Relaxed structures from a DFT study of the etch step (*N)2(*NH)SiH + HCl(g) → (*N)2(*NH)SiCl + H2(g) (HCl replacing H) on β-Si3N4(0001) with 6.0 NH2 and 6.0 NH per nm²

They can include metastable forms, forms that only their symmetry keeps from distorting, and reference structures, such as a clean host or a free molecule. Many lattices were held, and may come from another functional. Learned potentials proposed many of the starting structures, and made any amorphous part.

A slab (1 Cl, 45 H, 68 N and 45 Si atoms), relaxed in r2SCAN+rVV10 with the first 60 atoms held:
159
Lattice="13.1581 0 0 -6.5791 11.3953 0 0 0 25" pbc="T T F"
H 10.907 0.976 6
H 6.859 1.361 6
H 1.971 1.461 6
H 4.328 4.775 6
H 0.28 5.159 6
H 8.55 5.26 6
H -2.251 8.573 6
H 6.859 8.958 6
H 1.971 9.058 6
H 4.546 1.866 6.36
H -0.657 2.727 6.36
H 9.269 3.005 6.359
H -2.033 5.664 6.36
H 5.922 6.525 6.36
H 2.689 6.803 6.359
H 4.546 9.463 6.36
H -0.657 10.323 6.36
H -3.89 10.602 6.359
N 8.772 0 7.197
Si 10.487 0.212 7.197
Si 7.731 1.379 7.197
Si 1.52 2.207 7.197
N -0.203 2.392 7.197
N 4.609 2.426 7.197
N 8.752 2.779 7.197
N 2.193 3.798 7.197
Si 3.908 4.011 7.197
Si 1.152 5.177 7.197
Si 8.099 6.006 7.197
N -1.97 6.225 7.197
N 6.376 6.191 7.197
N 2.173 6.577 7.197
N -4.386 7.597 7.197
Si -2.672 7.809 7.197
Si 7.731 8.975 7.197
Si 1.52 9.804 7.197
N -0.203 9.989 7.197
N 4.609 10.023 7.197
N -4.406 10.375 7.197
N 4.386 0 8.649
N 10.985 1.02 8.649
N 1.97 1.372 8.649
N 6.783 1.406 8.649
Si 5.059 1.591 8.649
Si -1.152 2.42 8.649
Si 9.251 3.586 8.649
N -2.193 3.799 8.649
N 4.406 4.818 8.649
N 0.203 5.205 8.649
N 8.549 5.171 8.649
Si -1.52 5.389 8.649
Si 5.427 6.218 8.649
Si 2.672 7.384 8.649
N 4.386 7.597 8.649
N -2.173 8.617 8.649
N 1.97 8.969 8.649
N 6.782 9.003 8.649
Si 5.059 9.188 8.649
Si -1.152 10.017 8.649
Si -3.908 11.183 8.649
N 8.773 0.001 10.132
Si 10.494 0.2 10.103
Si 7.74 1.391 10.102
Si 1.506 2.217 10.083
N -0.219 2.392 10.097
N 4.617 2.415 10.096
N 8.761 2.794 10.097
N 2.192 3.804 10.126
Si 3.914 4.002 10.102
Si 1.158 5.194 10.102
Si 8.085 6.005 10.103
N -1.961 6.21 10.096
N 6.359 6.186 10.096
N 2.181 6.593 10.095
N 8.771 7.595 10.128
Si -2.666 7.796 10.102
Si 7.737 8.984 10.102
Si 1.507 9.805 10.102
N -0.218 9.99 10.094
N 4.617 10.009 10.094
N -4.397 10.384 10.093
N 1.972 1.381 11.516
N 10.99 1.001 11.559
N 6.794 1.417 11.555
Si 5.076 1.583 11.551
Si -1.16 2.401 11.564
Si 9.25 3.604 11.56
N 4.408 4.798 11.561
N 0.217 5.216 11.557
N 8.536 5.178 11.558
Si -1.503 5.388 11.561
Si 5.417 6.205 11.56
Si 2.667 7.401 11.558
N 4.386 7.596 11.648
N -2.173 8.605 11.553
N 1.952 8.973 11.556
N 6.795 9.018 11.556
Si 5.076 9.184 11.557
Si -1.163 10.003 11.554
Si -3.911 11.195 11.551
N -2.192 11.394 11.649
N -2.186 3.796 11.659
N 4.555 2.453 12.931
N 8.751 2.728 12.939
N 6.422 6.218 12.941
N -2.017 6.262 12.935
N 2.169 6.523 12.938
N -0.157 10.013 12.935
N 4.561 10.05 12.937
N -4.434 10.362 12.946
Si 10.476 0.226 13.026
Si 7.725 1.363 13.016
Si 1.552 2.215 12.956
N -0.144 2.391 12.951
Si 3.896 4.029 13.028
Si 1.138 5.163 13.026
Si 8.12 6.02 13.019
Si -2.684 7.835 13.02
Si 7.718 8.98 13.025
Si 1.537 9.804 13.02
N 8.769 -0.001 13.182
N 2.192 3.795 13.179
N -4.389 7.614 13.176
H 9.511 2.674 13.62
H -0.468 3.087 13.626
H -2.426 5.631 13.625
H 2.916 6.492 13.632
H 6.087 6.906 13.618
H 4.161 9.415 13.628
H -0.513 10.669 13.63
H 4.356 1.828 13.704
H -3.72 10.365 13.674
H 2.015 1.383 14.119
N 10.899 1.133 14.43
N 6.727 1.314 14.434
N 4.333 4.91 14.439
N 0.141 5.071 14.421
N 8.689 5.191 14.423
N -2.243 8.733 14.428
N 6.715 8.889 14.429
N 2.093 8.973 14.427
H 11.872 1.341 14.606
H 6.179 2.141 14.631
H 8.391 4.234 14.555
H 5.305 5.147 14.583
H -0.533 5.8 14.603
H 1.772 8.026 14.575
H -1.258 8.905 14.58
H 6.075 9.658 14.577
H 10.434 0.841 15.28
H 7.231 1.025 15.263
H 3.871 4.632 15.294
H 0.554 4.696 15.264
H 8.629 5.721 15.283
H -2.697 8.423 15.277
H 7.226 8.682 15.278
H 2.064 9.513 15.282
H 1.409 1.754 15.452
Cl 0.864 2.119 16.591

A slab (1 Cl, 45 H, 68 N and 45 Si atoms), relaxed in r2SCAN+rVV10 with the first 60 atoms held:
159
Lattice="13.1581 0 0 -6.5791 11.3953 0 0 0 25" pbc="T T F"
H 10.907 0.976 6
H 6.859 1.361 6
H 1.971 1.461 6
H 4.328 4.775 6
H 0.28 5.159 6
H 8.55 5.26 6
H -2.251 8.573 6
H 6.859 8.958 6
H 1.971 9.058 6
H 4.546 1.866 6.36
H -0.657 2.727 6.36
H 9.269 3.005 6.359
H -2.033 5.664 6.36
H 5.922 6.525 6.36
H 2.689 6.803 6.359
H 4.546 9.463 6.36
H -0.657 10.323 6.36
H -3.89 10.602 6.359
N 8.772 0 7.197
Si 10.487 0.212 7.197
Si 7.731 1.379 7.197
Si 1.52 2.207 7.197
N -0.203 2.392 7.197
N 4.609 2.426 7.197
N 8.752 2.779 7.197
N 2.193 3.798 7.197
Si 3.908 4.011 7.197
Si 1.152 5.177 7.197
Si 8.099 6.006 7.197
N -1.97 6.225 7.197
N 6.376 6.191 7.197
N 2.173 6.577 7.197
N -4.386 7.597 7.197
Si -2.672 7.809 7.197
Si 7.731 8.975 7.197
Si 1.52 9.804 7.197
N -0.203 9.989 7.197
N 4.609 10.023 7.197
N -4.406 10.375 7.197
N 4.386 0 8.649
N 10.985 1.02 8.649
N 1.97 1.372 8.649
N 6.783 1.406 8.649
Si 5.059 1.591 8.649
Si -1.152 2.42 8.649
Si 9.251 3.586 8.649
N -2.193 3.799 8.649
N 4.406 4.818 8.649
N 0.203 5.205 8.649
N 8.549 5.171 8.649
Si -1.52 5.389 8.649
Si 5.427 6.218 8.649
Si 2.672 7.384 8.649
N 4.386 7.597 8.649
N -2.173 8.617 8.649
N 1.97 8.969 8.649
N 6.782 9.003 8.649
Si 5.059 9.188 8.649
Si -1.152 10.017 8.649
Si -3.908 11.183 8.649
N 8.773 0 10.13
Si 10.493 0.198 10.102
Si 7.74 1.389 10.101
Si 1.508 2.211 10.097
N -0.218 2.387 10.097
N 4.615 2.414 10.095
N 8.76 2.792 10.094
N 2.192 3.8 10.125
Si 3.913 4.001 10.1
Si 1.158 5.192 10.101
Si 8.086 6.007 10.102
N -1.964 6.21 10.093
N 6.361 6.189 10.094
N 2.181 6.592 10.095
N -4.385 7.597 10.128
Si -2.665 7.797 10.102
Si 7.737 8.985 10.102
Si 1.505 9.805 10.102
N -0.22 9.99 10.094
N 4.618 10.01 10.094
N -4.404 10.392 10.093
N 4.386 0.001 11.648
N 10.988 1.001 11.557
N 1.962 1.38 11.562
N 6.796 1.416 11.554
Si 5.077 1.584 11.552
Si -1.169 2.405 11.555
Si 9.245 3.602 11.556
N -2.193 3.798 11.649
N 4.41 4.804 11.552
N 0.212 5.221 11.552
N 8.531 5.174 11.555
Si -1.508 5.389 11.557
Si 5.418 6.208 11.556
Si 2.667 7.403 11.556
N 4.385 7.596 11.646
N -2.169 8.599 11.554
N 1.952 8.975 11.555
N 6.792 9.004 11.551
Si 5.076 9.183 11.555
Si -1.165 10.003 11.556
Si -3.911 11.189 11.557
N -0.162 2.415 12.944
N 4.566 2.461 12.928
N 8.752 2.725 12.936
N 6.419 6.211 12.941
N -2.016 6.256 12.936
N 2.167 6.532 12.939
N -0.157 10.014 12.935
N 4.563 10.049 12.934
N -4.418 10.314 12.917
Si 10.477 0.224 13.022
Si 7.725 1.362 13.017
Si 1.522 2.247 12.981
Si 3.9 4.032 13.015
Si 1.137 5.174 13.015
Si 8.115 6.005 13.021
Si -2.686 7.829 13.022
Si 7.718 8.957 13.018
Si 1.537 9.805 13.02
N 2.193 3.811 13.142
N 8.771 -0.001 13.183
N 8.768 7.594 13.18
H 9.509 2.68 13.62
H -0.503 3.089 13.631
H -2.43 5.624 13.623
H 2.919 6.489 13.628
H 6.084 6.896 13.621
H 4.166 9.415 13.629
H -0.511 10.672 13.629
H 4.313 1.838 13.689
H -3.753 10.378 13.684
N 10.917 1.127 14.428
N 6.726 1.304 14.43
N 4.32 4.916 14.433
N 0.148 5.071 14.422
N 8.681 5.173 14.425
N -2.236 8.721 14.429
N 6.717 8.883 14.425
N 2.095 8.976 14.428
H 11.901 1.295 14.589
H 6.14 2.106 14.621
H 8.372 4.22 14.561
H 5.295 5.138 14.579
H -0.52 5.809 14.597
H 1.776 8.027 14.573
H -1.251 8.891 14.581
H 6.089 9.664 14.566
Cl 2.022 1.326 14.805
H 10.458 0.82 15.276
H 7.214 1.013 15.267
H 3.877 4.585 15.281
H 0.624 4.778 15.265
H 8.624 5.708 15.281
H -2.697 8.433 15.282
H 7.236 8.689 15.273
H 2.051 9.517 15.282
H -1.627 10.928 16.329
H -1.524 10.903 17.067

A slab (1 Cl, 45 H, 68 N and 45 Si atoms), relaxed in r2SCAN+rVV10 with the first 60 atoms held:
159
Lattice="13.1581 0 0 -6.5791 11.3953 0 0 0 25" pbc="T T F"
H 10.907 0.976 6
H 6.859 1.361 6
H 1.971 1.461 6
H 4.328 4.775 6
H 0.28 5.159 6
H 8.55 5.26 6
H -2.251 8.573 6
H 6.859 8.958 6
H 1.971 9.058 6
H 4.546 1.866 6.36
H -0.657 2.727 6.36
H 9.269 3.005 6.359
H -2.033 5.664 6.36
H 5.922 6.525 6.36
H 2.689 6.803 6.359
H 4.546 9.463 6.36
H -0.657 10.323 6.36
H -3.89 10.602 6.359
N 8.772 0 7.197
Si 10.487 0.212 7.197
Si 7.731 1.379 7.197
Si 1.52 2.207 7.197
N -0.203 2.392 7.197
N 4.609 2.426 7.197
N 8.752 2.779 7.197
N 2.193 3.798 7.197
Si 3.908 4.011 7.197
Si 1.152 5.177 7.197
Si 8.099 6.006 7.197
N -1.97 6.225 7.197
N 6.376 6.191 7.197
N 2.173 6.577 7.197
N -4.386 7.597 7.197
Si -2.672 7.809 7.197
Si 7.731 8.975 7.197
Si 1.52 9.804 7.197
N -0.203 9.989 7.197
N 4.609 10.023 7.197
N -4.406 10.375 7.197
N 4.386 0 8.649
N 10.985 1.02 8.649
N 1.97 1.372 8.649
N 6.783 1.406 8.649
Si 5.059 1.591 8.649
Si -1.152 2.42 8.649
Si 9.251 3.586 8.649
N -2.193 3.799 8.649
N 4.406 4.818 8.649
N 0.203 5.205 8.649
N 8.549 5.171 8.649
Si -1.52 5.389 8.649
Si 5.427 6.218 8.649
Si 2.672 7.384 8.649
N 4.386 7.597 8.649
N -2.173 8.617 8.649
N 1.97 8.969 8.649
N 6.782 9.003 8.649
Si 5.059 9.188 8.649
Si -1.152 10.017 8.649
Si -3.908 11.183 8.649
N 8.773 0.002 10.132
Si 10.494 0.201 10.103
Si 7.739 1.391 10.102
Si 1.504 2.213 10.089
N -0.22 2.392 10.096
N 4.616 2.412 10.096
N 8.76 2.794 10.096
N 2.193 3.801 10.127
Si 3.913 4 10.102
Si 1.159 5.192 10.101
Si 8.086 6.006 10.102
N -1.963 6.21 10.095
N 6.361 6.188 10.094
N 2.182 6.591 10.095
N 8.771 7.597 10.13
Si -2.667 7.796 10.101
Si 7.739 8.988 10.101
Si 1.507 9.806 10.101
N -0.219 9.99 10.094
N 4.618 10.01 10.093
N -4.395 10.387 10.098
N 1.957 1.376 11.528
N 10.992 1.002 11.558
N 6.792 1.418 11.555
Si 5.073 1.581 11.553
Si -1.157 2.404 11.564
Si 9.25 3.603 11.558
N 4.413 4.798 11.558
N 0.216 5.219 11.554
N 8.539 5.178 11.555
Si -1.503 5.385 11.557
Si 5.419 6.205 11.557
Si 2.67 7.402 11.555
N 4.389 7.596 11.645
N -2.171 8.6 11.553
N 1.954 8.974 11.554
N 6.797 9.03 11.556
Si 5.075 9.185 11.556
Si -1.163 10.002 11.554
Si -3.917 11.2 11.561
N -2.187 3.796 11.655
N -2.196 11.391 11.654
N 4.55 2.451 12.933
N 8.751 2.728 12.937
N 6.426 6.218 12.936
N -2.009 6.254 12.939
N 2.173 6.529 12.937
N -0.156 10.015 12.934
N 4.553 10.048 12.935
Si 10.474 0.227 13.022
Si 7.723 1.365 13.017
Si 1.553 2.213 12.986
N -0.147 2.405 12.951
Si 3.895 4.03 13.023
Si 1.143 5.168 13.019
Si 8.122 6.015 13.017
Si -2.676 7.822 13.019
Si 7.719 8.966 13.022
Si 1.538 9.805 13.018
N -4.409 10.353 12.98
N 8.768 0.001 13.181
N 2.193 3.805 13.168
N -4.382 7.609 13.172
H 9.508 2.678 13.621
H -0.473 3.102 13.623
H -2.424 5.623 13.626
H 2.927 6.486 13.624
H 6.096 6.91 13.613
H 4.133 9.413 13.615
H -3.585 10.209 13.574
H -0.505 10.682 13.622
H 4.302 1.822 13.689
H 2.02 1.421 14.14
N 10.908 1.133 14.426
N 6.725 1.308 14.43
N 4.34 4.918 14.43
N 0.146 5.082 14.423
N 8.692 5.189 14.422
N -2.249 8.743 14.41
N 6.694 8.861 14.406
N 2.098 8.975 14.424
H 6.021 9.607 14.526
H 11.888 1.334 14.568
H 6.144 2.115 14.617
H 8.386 4.235 14.56
H 5.315 5.153 14.559
H -0.521 5.824 14.583
H 1.785 8.024 14.564
H -1.278 8.953 14.585
H -4.741 11.015 15.033
H 10.471 0.814 15.281
H 7.223 1.03 15.266
H 3.902 4.619 15.29
H 0.624 4.814 15.273
H 8.64 5.725 15.278
H -2.762 8.554 15.26
H 7.193 8.696 15.272
H 2.055 9.512 15.28
Cl -4.596 10.987 16.328

A slab (1 Cl, 45 H, 68 N and 45 Si atoms), relaxed in r2SCAN+rVV10 with the first 60 atoms held:
159
Lattice="13.1581 0 0 -6.5791 11.3953 0 0 0 25" pbc="T T F"
H 10.907 0.976 6
H 6.859 1.361 6
H 1.971 1.461 6
H 4.328 4.775 6
H 0.28 5.159 6
H 8.55 5.26 6
H -2.251 8.573 6
H 6.859 8.958 6
H 1.971 9.058 6
H 4.546 1.866 6.36
H -0.657 2.727 6.36
H 9.269 3.005 6.359
H -2.033 5.664 6.36
H 5.922 6.525 6.36
H 2.689 6.803 6.359
H 4.546 9.463 6.36
H -0.657 10.323 6.36
H -3.89 10.602 6.359
N 8.772 0 7.197
Si 10.487 0.212 7.197
Si 7.731 1.379 7.197
Si 1.52 2.207 7.197
N -0.203 2.392 7.197
N 4.609 2.426 7.197
N 8.752 2.779 7.197
N 2.193 3.798 7.197
Si 3.908 4.011 7.197
Si 1.152 5.177 7.197
Si 8.099 6.006 7.197
N -1.97 6.225 7.197
N 6.376 6.191 7.197
N 2.173 6.577 7.197
N -4.386 7.597 7.197
Si -2.672 7.809 7.197
Si 7.731 8.975 7.197
Si 1.52 9.804 7.197
N -0.203 9.989 7.197
N 4.609 10.023 7.197
N -4.406 10.375 7.197
N 4.386 0 8.649
N 10.985 1.02 8.649
N 1.97 1.372 8.649
N 6.783 1.406 8.649
Si 5.059 1.591 8.649
Si -1.152 2.42 8.649
Si 9.251 3.586 8.649
N -2.193 3.799 8.649
N 4.406 4.818 8.649
N 0.203 5.205 8.649
N 8.549 5.171 8.649
Si -1.52 5.389 8.649
Si 5.427 6.218 8.649
Si 2.672 7.384 8.649
N 4.386 7.597 8.649
N -2.173 8.617 8.649
N 1.97 8.969 8.649
N 6.782 9.003 8.649
Si 5.059 9.188 8.649
Si -1.152 10.017 8.649
Si -3.908 11.183 8.649
N 8.773 0.001 10.131
Si 10.494 0.2 10.103
Si 7.74 1.391 10.101
Si 1.506 2.216 10.085
N -0.219 2.392 10.097
N 4.617 2.414 10.096
N 8.762 2.793 10.096
N 2.193 3.804 10.127
Si 3.914 4.001 10.102
Si 1.158 5.193 10.102
Si 8.086 6.005 10.102
N -1.961 6.21 10.096
N 6.36 6.187 10.095
N 2.181 6.592 10.095
N 8.771 7.595 10.129
Si -2.666 7.796 10.101
Si 7.737 8.985 10.102
Si 1.506 9.805 10.102
N -0.219 9.99 10.094
N 4.617 10.01 10.094
N -4.397 10.385 10.095
N 1.968 1.381 11.519
N 10.99 1.002 11.558
N 6.793 1.417 11.554
Si 5.074 1.582 11.551
Si -1.158 2.402 11.565
Si 9.251 3.603 11.559
N 4.411 4.799 11.559
N 0.217 5.216 11.556
N 8.538 5.177 11.556
Si -1.503 5.387 11.561
Si 5.418 6.206 11.559
Si 2.669 7.402 11.557
N 4.387 7.596 11.647
N -2.173 8.604 11.553
N 1.952 8.973 11.555
N 6.795 9.019 11.554
Si 5.076 9.185 11.557
Si -1.164 10.003 11.555
Si -3.915 11.196 11.555
N -2.185 3.795 11.661
N -2.195 11.393 11.652
N 4.556 2.453 12.932
N 8.751 2.727 12.938
N 6.424 6.217 12.939
N -2.012 6.261 12.939
N 2.172 6.525 12.939
N -0.158 10.012 12.936
N 4.561 10.051 12.936
Si 10.473 0.227 13.023
Si 7.724 1.364 13.015
Si 1.556 2.215 12.966
N -0.143 2.393 12.954
Si 3.898 4.03 13.025
Si 1.142 5.165 13.021
Si 8.121 6.017 13.017
Si -2.683 7.833 13.02
Si 7.717 8.973 13.024
Si 1.536 9.804 13.019
N -4.434 10.359 12.955
N 8.767 -0.001 13.179
N 2.195 3.8 13.176
N -4.387 7.611 13.172
H 9.51 2.672 13.62
H -0.469 3.087 13.629
H -2.429 5.63 13.625
H 2.924 6.488 13.627
H 6.095 6.912 13.614
H 4.158 9.417 13.627
H -0.51 10.673 13.628
H 4.327 1.824 13.694
H -3.698 10.333 13.661
H 2.042 1.398 14.115
N 10.894 1.137 14.428
N 6.727 1.312 14.433
N 4.339 4.916 14.433
N 0.143 5.071 14.422
N 8.692 5.188 14.421
N -2.251 8.74 14.424
N 6.706 8.864 14.421
N 2.096 8.975 14.426
H 11.873 1.32 14.596
H 6.164 2.131 14.622
H 8.391 4.232 14.553
H 5.312 5.158 14.566
H -0.527 5.809 14.587
H 1.78 8.026 14.573
H -1.269 8.92 14.586
H 6.067 9.634 14.571
H 1.306 0.515 15.268
H 10.446 0.814 15.276
H 7.234 1.036 15.265
H 3.895 4.624 15.293
H 0.612 4.785 15.271
H 8.629 5.72 15.279
H -2.72 8.453 15.273
H 7.227 8.685 15.271
H 2.066 9.514 15.281
Cl 0.858 0.266 16.464

A slab (1 Cl, 45 H, 68 N and 45 Si atoms), relaxed in r2SCAN+rVV10 with the first 60 atoms held:
159
Lattice="13.1581 0 0 -6.5791 11.3953 0 0 0 25" pbc="T T F"
H 10.907 0.976 6
H 6.859 1.361 6
H 1.971 1.461 6
H 4.328 4.775 6
H 0.28 5.159 6
H 8.55 5.26 6
H -2.251 8.573 6
H 6.859 8.958 6
H 1.971 9.058 6
H 4.546 1.866 6.36
H -0.657 2.727 6.36
H 9.269 3.005 6.359
H -2.033 5.664 6.36
H 5.922 6.525 6.36
H 2.689 6.803 6.359
H 4.546 9.463 6.36
H -0.657 10.323 6.36
H -3.89 10.602 6.359
N 8.772 0 7.197
Si 10.487 0.212 7.197
Si 7.731 1.379 7.197
Si 1.52 2.207 7.197
N -0.203 2.392 7.197
N 4.609 2.426 7.197
N 8.752 2.779 7.197
N 2.193 3.798 7.197
Si 3.908 4.011 7.197
Si 1.152 5.177 7.197
Si 8.099 6.006 7.197
N -1.97 6.225 7.197
N 6.376 6.191 7.197
N 2.173 6.577 7.197
N -4.386 7.597 7.197
Si -2.672 7.809 7.197
Si 7.731 8.975 7.197
Si 1.52 9.804 7.197
N -0.203 9.989 7.197
N 4.609 10.023 7.197
N -4.406 10.375 7.197
N 4.386 0 8.649
N 10.985 1.02 8.649
N 1.97 1.372 8.649
N 6.783 1.406 8.649
Si 5.059 1.591 8.649
Si -1.152 2.42 8.649
Si 9.251 3.586 8.649
N -2.193 3.799 8.649
N 4.406 4.818 8.649
N 0.203 5.205 8.649
N 8.549 5.171 8.649
Si -1.52 5.389 8.649
Si 5.427 6.218 8.649
Si 2.672 7.384 8.649
N 4.386 7.597 8.649
N -2.173 8.617 8.649
N 1.97 8.969 8.649
N 6.782 9.003 8.649
Si 5.059 9.188 8.649
Si -1.152 10.017 8.649
Si -3.908 11.183 8.649
N 8.773 0 10.13
Si 10.494 0.2 10.103
Si 7.74 1.39 10.103
Si 1.503 2.215 10.086
N -0.219 2.394 10.096
N 4.618 2.414 10.097
N 8.76 2.794 10.095
Si 3.917 3.998 10.102
Si 1.158 5.197 10.103
Si 8.086 6.005 10.103
N -1.958 6.212 10.094
N 6.359 6.184 10.094
N 2.181 6.592 10.095
N 8.772 7.595 10.126
Si -2.666 7.798 10.103
Si 7.737 8.983 10.102
Si 1.507 9.805 10.103
N -0.218 9.989 10.093
N 4.618 10.01 10.093
N -4.397 10.384 10.092
N 2.193 3.804 10.162
N 1.977 1.382 11.515
Si -3.905 11.188 11.549
N 10.991 1.001 11.557
N 6.796 1.418 11.557
Si 5.079 1.577 11.551
Si -1.165 2.404 11.56
Si 9.244 3.603 11.56
N 4.404 4.805 11.558
N 0.215 5.209 11.556
N 8.536 5.178 11.555
Si -1.514 5.386 11.558
Si 5.421 6.217 11.557
Si 2.671 7.406 11.554
N 4.387 7.6 11.644
N -2.174 8.605 11.552
N 1.952 8.973 11.556
N 6.796 9.015 11.553
Si 5.079 9.189 11.557
Si -1.16 9.999 11.557
N -2.189 11.391 11.647
N -2.191 3.795 11.654
N -0.143 2.405 12.938
N 4.548 2.452 12.925
N 8.746 2.728 12.938
N 6.428 6.223 12.931
N -2.021 6.264 12.927
N 2.178 6.513 12.925
N -0.154 10.007 12.934
N 4.565 10.054 12.934
N -4.439 10.358 12.937
Si 10.476 0.229 13.028
Si 7.723 1.363 13.025
Si 1.531 2.121 12.99
Si 3.97 4.047 13.039
Si 1.09 5.214 13.038
Si 8.124 6.019 13.02
Si -2.685 7.838 13.024
Si 7.717 8.976 13.027
Si 1.54 9.803 13.026
N 8.77 -0.001 13.18
N -4.389 7.613 13.172
N 2.192 3.789 13.315
H 9.5 2.689 13.627
H -0.466 3.074 13.64
H -2.414 5.634 13.628
H 2.911 6.486 13.636
H 6.088 6.901 13.617
H 4.175 9.419 13.632
H -0.518 10.649 13.638
H 4.353 1.849 13.717
H -3.761 10.409 13.696
H 2.012 1.356 14.144
N 10.905 1.135 14.428
N 6.725 1.306 14.435
H 2.185 3.707 14.421
N 4.36 4.934 14.436
N 0.122 5.1 14.43
N 8.687 5.191 14.422
N -2.24 8.726 14.431
N 6.716 8.884 14.426
N 2.102 8.973 14.426
H 11.879 1.325 14.617
H 8.377 4.241 14.572
H 5.325 5.191 14.581
H -0.555 5.825 14.609
H 1.782 8.032 14.607
H -1.259 8.891 14.605
H 6.084 9.655 14.593
H 6.17 2.117 14.67
H 10.416 0.878 15.274
H 7.195 0.957 15.261
H 3.893 4.627 15.293
H 0.577 4.75 15.277
H 8.662 5.727 15.279
H -2.724 8.46 15.278
H 7.213 8.642 15.275
H 2.129 9.519 15.276
Cl 2.175 3.457 16.291

A slab (1 Cl, 43 H, 68 N and 45 Si atoms), relaxed in r2SCAN+rVV10 with the first 60 atoms held:
157
Lattice="13.1581 0 0 -6.5791 11.3953 0 0 0 25" pbc="T T F"
H 10.907 0.976 6
H 6.859 1.361 6
H 1.971 1.461 6
H 4.328 4.775 6
H 0.28 5.159 6
H 8.55 5.26 6
H -2.251 8.573 6
H 6.859 8.958 6
H 1.971 9.058 6
H 4.546 1.866 6.36
H -0.657 2.727 6.36
H 9.269 3.005 6.359
H -2.033 5.664 6.36
H 5.922 6.525 6.36
H 2.689 6.803 6.359
H 4.546 9.463 6.36
H -0.657 10.323 6.36
H -3.89 10.602 6.359
N 8.772 0 7.197
Si 10.487 0.212 7.197
Si 7.731 1.379 7.197
Si 1.52 2.207 7.197
N -0.203 2.392 7.197
N 4.609 2.426 7.197
N 8.752 2.779 7.197
N 2.193 3.798 7.197
Si 3.908 4.011 7.197
Si 1.152 5.177 7.197
Si 8.099 6.006 7.197
N -1.97 6.225 7.197
N 6.376 6.191 7.197
N 2.173 6.577 7.197
N -4.386 7.597 7.197
Si -2.672 7.809 7.197
Si 7.731 8.975 7.197
Si 1.52 9.804 7.197
N -0.203 9.989 7.197
N 4.609 10.023 7.197
N -4.406 10.375 7.197
N 4.386 0 8.649
N 10.985 1.02 8.649
N 1.97 1.372 8.649
N 6.783 1.406 8.649
Si 5.059 1.591 8.649
Si -1.152 2.42 8.649
Si 9.251 3.586 8.649
N -2.193 3.799 8.649
N 4.406 4.818 8.649
N 0.203 5.205 8.649
N 8.549 5.171 8.649
Si -1.52 5.389 8.649
Si 5.427 6.218 8.649
Si 2.672 7.384 8.649
N 4.386 7.597 8.649
N -2.173 8.617 8.649
N 1.97 8.969 8.649
N 6.782 9.003 8.649
Si 5.059 9.188 8.649
Si -1.152 10.017 8.649
Si -3.908 11.183 8.649
N 8.772 -0.001 10.13
Si 10.493 0.198 10.101
Si 7.74 1.389 10.101
Si 1.508 2.211 10.097
N -0.218 2.387 10.097
N 4.615 2.414 10.095
N 8.76 2.791 10.094
N 2.192 3.8 10.125
Si 3.913 4.001 10.1
Si 1.158 5.192 10.101
Si 8.086 6.007 10.102
N -1.964 6.211 10.093
N 6.36 6.188 10.094
N 2.18 6.592 10.095
N -4.385 7.597 10.129
Si -2.665 7.797 10.102
Si 7.737 8.985 10.102
Si 1.505 9.805 10.102
N -0.22 9.99 10.095
N 4.618 10.01 10.094
N -4.404 10.392 10.093
N 4.386 0.001 11.647
N 10.988 1 11.557
N 1.962 1.38 11.562
N 6.796 1.416 11.555
Si 5.078 1.584 11.552
Si -1.169 2.405 11.555
Si 9.245 3.602 11.555
N -2.192 3.798 11.648
N 4.41 4.803 11.553
N 0.212 5.221 11.552
N 8.531 5.174 11.555
Si -1.508 5.388 11.556
Si 5.418 6.207 11.556
Si 2.667 7.403 11.556
N 4.385 7.596 11.647
N -2.168 8.599 11.555
N 1.952 8.975 11.555
N 6.792 9.004 11.551
Si 5.076 9.182 11.555
Si -1.165 10.003 11.557
Si -3.911 11.189 11.557
N -0.163 2.415 12.944
N 4.566 2.461 12.929
N 8.753 2.725 12.936
N 6.418 6.211 12.941
N -2.015 6.256 12.936
N 2.167 6.532 12.939
N -0.157 10.015 12.936
N 4.563 10.049 12.933
N -4.417 10.313 12.917
Si 10.477 0.224 13.022
Si 7.725 1.362 13.017
Si 1.522 2.247 12.981
Si 3.9 4.032 13.015
Si 1.137 5.174 13.015
Si 8.115 6.005 13.02
Si -2.686 7.829 13.022
Si 7.719 8.957 13.017
Si 1.536 9.805 13.02
N 2.193 3.811 13.142
N 8.771 0 13.183
N 8.768 7.593 13.18
H 9.511 2.681 13.619
H -0.505 3.089 13.632
H -2.429 5.623 13.623
H 2.918 6.49 13.628
H 6.084 6.897 13.621
H 4.169 9.415 13.629
H -0.513 10.67 13.632
H 4.316 1.838 13.69
H -3.753 10.377 13.684
N 10.917 1.124 14.429
N 6.729 1.308 14.432
N 4.32 4.916 14.433
N 0.148 5.071 14.422
N 8.681 5.172 14.425
N -2.24 8.718 14.432
N 6.717 8.882 14.425
N 2.094 8.976 14.429
H 11.902 1.291 14.592
H 6.145 2.112 14.621
H 8.373 4.218 14.559
H 5.295 5.142 14.577
H -0.519 5.808 14.599
H 1.777 8.027 14.572
H -1.258 8.898 14.586
H 6.091 9.664 14.569
Cl 2.02 1.325 14.805
H 10.458 0.817 15.276
H 7.224 1.024 15.268
H 3.878 4.588 15.282
H 0.623 4.774 15.264
H 8.617 5.707 15.281
H -2.701 8.422 15.282
H 7.237 8.686 15.271
H 2.054 9.515 15.283
